Relaxed crystal structures

Rb2LiScSb2 (P-4m2), relaxed in r2SCAN:
{"group": "P-4m2", "cell": {"a": 4.931, "c": 8.387}, "sites": [["Li", "1a", 0, 0, 0], ["Sc", "1b", 0.5, 0.5, 0], ["Sb", "2g", 0, 0.5, 0.18], ["Rb", "2g", 0, 0.5, 0.6455]]}

RbLi2ScSb2 (P-3m1), relaxed in r2SCAN:
{"group": "P-3m1", "cell": {"a": 4.632, "c": 8.766}, "sites": [["Rb", "1a", 0, 0, 0], ["Li", "2d", "1/3", "2/3", 0.3334], ["Sc", "1b", 0, 0, 0.5], ["Sb", "2d", "1/3", "2/3", 0.6848]]}

Rb2LiScSb2 (Ibam), relaxed in r2SCAN:
{"group": "Ibam", "cell": {"a": 7.11, "b": 16.467, "c": 7.146}, "sites": [["Sc", "4a", 0, 0, 0.25], ["Li", "4b", 0.5, 0, 0.25], ["Sb", "8j", 0.236, 0.0908, 0], ["Rb", "8j", 0.2225, 0.3246, 0]]}

Rb2LiScSb2 (Pccm), relaxed in r2SCAN:
{"group": "Pccm", "cell": {"a": 7.085, "b": 8.26, "c": 7.142}, "sites": [["Sc", "2e", 0, 0, 0.25], ["Li", "2f", 0.5, 0, 0.25], ["Sb", "4q", 0.2379, 0.181, 0], ["Rb", "4q", 0.2647, 0.649, 0]]}
